Relaxed surfaces of AlIrMg2Ni (I4mm)

Miller indices refer to the conventional cell with roughly a = 3.0 Å, c = 16.3 Å. A slab's termination, or an adsorbate's site, needn't be the most stable one. Unless it was free, the lattice is the bulk crystal's, which may come from another functional.

A (001) slab (2 Al, 2 Ir, 4 Mg and 2 Ni atoms), relaxed in r2SCAN with the first 5 atoms held:
10
Lattice="3.023 0 0 0 3.023 0 0 0 28.4235" pbc="T T F"
Mg 0 0 5.925
Ni 1.511 1.511 7.42
Al 0 0 8.797
Ir 1.511 1.511 10.192
Mg 0 0 11.816
Mg 1.511 1.511 14.132
Ni 0 0 15.664
Al 1.511 1.511 17.019
Ir 0 0 18.436
Mg 1.511 1.511 20.014

A (001) slab with H added as an adsorbate (8 Al, 1 H, 8 Ir, 16 Mg and 8 Ni atoms), relaxed in r2SCAN with the first 20 atoms held:
41
Lattice="6.046 0 0 0 6.046 0 0 0 28.4235" pbc="T T F"
Mg 1.511 1.511 5.941
Mg 4.534 1.511 5.941
Mg 1.511 4.534 5.941
Mg 4.534 4.534 5.941
Ir 0 0 7.519
Ir 3.023 0 7.519
Ir 0 3.023 7.519
Ir 3.023 3.023 7.519
Al 1.511 1.511 8.935
Al 4.534 1.511 8.935
Al 1.511 4.534 8.935
Al 4.534 4.534 8.935
Ni 0 0 10.291
Ni 3.023 0 10.291
Ni 0 3.023 10.291
Ni 3.023 3.023 10.291
Mg 1.511 1.511 11.816
Mg 4.534 1.511 11.816
Mg 1.511 4.534 11.816
Mg 4.534 4.534 11.816
Mg 0.006 0.006 14.129
Mg 3.021 0.006 14.128
Mg 0.006 3.021 14.128
Mg 3.02 3.02 14.128
Ir 1.513 1.513 15.778
Ir 4.536 1.513 15.757
Ir 1.513 4.536 15.757
Ir 4.536 4.536 15.753
Al 0 0 17.153
Al 3.026 0 17.153
Al 0 3.026 17.153
Al 3.026 3.026 17.153
Ni 4.536 1.513 18.525
Ni 1.513 4.536 18.525
Ni 4.536 4.536 18.502
Ni 1.513 1.513 18.585
Mg 3.055 3.055 20.018
Mg 6.017 3.055 20.018
Mg 3.055 6.017 20.018
Mg 6.017 6.017 20.018
H 1.513 1.513 20.173

A (001) slab with H added as an adsorbate (8 Al, 1 H, 8 Ir, 16 Mg and 8 Ni atoms), relaxed in r2SCAN with the first 20 atoms held:
41
Lattice="6.046 0 0 0 6.046 0 0 0 28.4235" pbc="T T F"
Mg 1.511 1.511 5.941
Mg 4.534 1.511 5.941
Mg 1.511 4.534 5.941
Mg 4.534 4.534 5.941
Ir 0 0 7.519
Ir 3.023 0 7.519
Ir 0 3.023 7.519
Ir 3.023 3.023 7.519
Al 1.511 1.511 8.935
Al 4.534 1.511 8.935
Al 1.511 4.534 8.935
Al 4.534 4.534 8.935
Ni 0 0 10.291
Ni 3.023 0 10.291
Ni 0 3.023 10.291
Ni 3.023 3.023 10.291
Mg 1.511 1.511 11.816
Mg 4.534 1.511 11.816
Mg 1.511 4.534 11.816
Mg 4.534 4.534 11.816
Mg 3.023 0.009 14.118
Mg 0 3.024 14.115
Mg 3.023 3.014 14.118
Mg 0 6.044 14.115
Ir 1.513 4.534 15.725
Ir 4.533 4.534 15.725
Ir 1.498 1.511 15.76
Ir 4.548 1.511 15.76
Al 3.023 0.021 17.122
Al 3.023 3.002 17.122
Al 0 3.049 17.16
Al 0 6.02 17.16
Ni 1.562 4.534 18.46
Ni 4.484 4.534 18.46
Ni 1.438 1.511 18.559
Ni 4.608 1.511 18.559
Mg 3.023 0.012 19.958
Mg 3.023 3.01 19.958
Mg 0 3.127 20.152
Mg 0 5.942 20.152
H 0 4.534 21.498

A (001) slab with H added as an adsorbate (8 Al, 1 H, 8 Ir, 16 Mg and 8 Ni atoms), relaxed in r2SCAN with the first 20 atoms held:
41
Lattice="6.046 0 0 0 6.046 0 0 0 28.4235" pbc="T T F"
Mg 0 0 5.925
Mg 3.023 0 5.925
Mg 0 3.023 5.925
Mg 3.023 3.023 5.925
Ni 1.511 1.511 7.42
Ni 4.534 1.511 7.42
Ni 1.511 4.534 7.42
Ni 4.534 4.534 7.42
Al 0 0 8.797
Al 3.023 0 8.797
Al 0 3.023 8.797
Al 3.023 3.023 8.797
Ir 1.511 1.511 10.192
Ir 4.534 1.511 10.192
Ir 1.511 4.534 10.192
Ir 4.534 4.534 10.192
Mg 0 0 11.816
Mg 3.023 0 11.816
Mg 0 3.023 11.816
Mg 3.023 3.023 11.816
Mg 1.507 1.511 14.125
Mg 4.539 1.511 14.125
Mg 1.518 4.534 14.123
Mg 4.528 4.534 14.123
Ni 0 3.04 15.617
Ni 0 6.029 15.617
Ni 3.023 0.013 15.655
Ni 3.023 3.01 15.655
Al 1.509 1.511 17.012
Al 4.537 1.511 17.012
Al 1.558 4.534 17.015
Al 4.488 4.534 17.015
Ir 0 3.035 18.361
Ir 0 6.034 18.361
Ir 3.023 0.04 18.464
Ir 3.023 2.983 18.464
Mg 1.509 4.534 19.958
Mg 4.537 4.534 19.958
Mg 1.401 1.511 20.139
Mg 4.645 1.511 20.139
H 0 1.511 21.529

A (001) slab with CO added as an adsorbate (8 Al, 1 C, 8 Ir, 16 Mg, 8 Ni and 1 O atoms), relaxed in r2SCAN with the first 20 atoms held:
42
Lattice="6.046 0 0 0 6.046 0 0 0 28.4235" pbc="T T F"
Mg 1.511 1.511 5.941
Mg 4.534 1.511 5.941
Mg 1.511 4.534 5.941
Mg 4.534 4.534 5.941
Ir 0 0 7.519
Ir 3.023 0 7.519
Ir 0 3.023 7.519
Ir 3.023 3.023 7.519
Al 1.511 1.511 8.935
Al 4.534 1.511 8.935
Al 1.511 4.534 8.935
Al 4.534 4.534 8.935
Ni 0 0 10.291
Ni 3.023 0 10.291
Ni 0 3.023 10.291
Ni 3.023 3.023 10.291
Mg 1.511 1.511 11.816
Mg 4.534 1.511 11.816
Mg 1.511 4.534 11.816
Mg 4.534 4.534 11.816
Mg 0.001 0.004 14.12
Mg 3.022 0.004 14.12
Mg 0 3.019 14.124
Mg 3.023 3.019 14.124
Ir 1.511 4.534 15.726
Ir 1.511 1.508 15.76
Ir 4.534 1.509 15.754
Ir 4.534 4.537 15.759
Al 3.027 3.018 17.144
Al 6.042 3.018 17.144
Al 0 0.006 17.152
Al 3.023 0.006 17.152
Ni 1.511 4.522 18.428
Ni 4.534 1.521 18.522
Ni 4.534 4.526 18.549
Ni 1.511 1.578 18.568
Mg 0.003 5.995 20.045
Mg 3.02 5.995 20.045
Mg 3.028 3.088 20.094
Mg 6.041 3.088 20.094
C 1.511 1.445 20.479
O 1.511 2.476 21.336

A (001) slab with CO added as an adsorbate (8 Al, 1 C, 8 Ir, 16 Mg, 8 Ni and 1 O atoms), relaxed in r2SCAN with the first 20 atoms held:
42
Lattice="6.046 0 0 0 6.046 0 0 0 28.4235" pbc="T T F"
Mg 1.511 1.511 5.941
Mg 4.534 1.511 5.941
Mg 1.511 4.534 5.941
Mg 4.534 4.534 5.941
Ir 0 0 7.519
Ir 3.023 0 7.519
Ir 0 3.023 7.519
Ir 3.023 3.023 7.519
Al 1.511 1.511 8.935
Al 4.534 1.511 8.935
Al 1.511 4.534 8.935
Al 4.534 4.534 8.935
Ni 0 0 10.291
Ni 3.023 0 10.291
Ni 0 3.023 10.291
Ni 3.023 3.023 10.291
Mg 1.511 1.511 11.816
Mg 4.534 1.511 11.816
Mg 1.511 4.534 11.816
Mg 4.534 4.534 11.816
Mg 0.002 0 14.113
Mg 3.025 -0.001 14.117
Mg 0.002 3.022 14.114
Mg 3.025 3.022 14.113
Ir 1.512 1.512 15.744
Ir 4.537 1.512 15.744
Ir 1.512 4.533 15.744
Ir 4.537 4.533 15.744
Al 0.002 0 17.134
Al 3.024 0 17.139
Al 0.001 3.023 17.144
Al 3.025 3.023 17.134
Ni 1.507 1.517 18.506
Ni 4.541 1.516 18.507
Ni 1.507 4.528 18.507
Ni 4.541 4.529 18.507
Mg 0.001 0.001 19.997
Mg 3.024 0 19.982
Mg 3.023 3.022 19.997
Mg 0 3.024 20.058
C 0.016 3.009 22.256
O 0.025 3.003 23.4
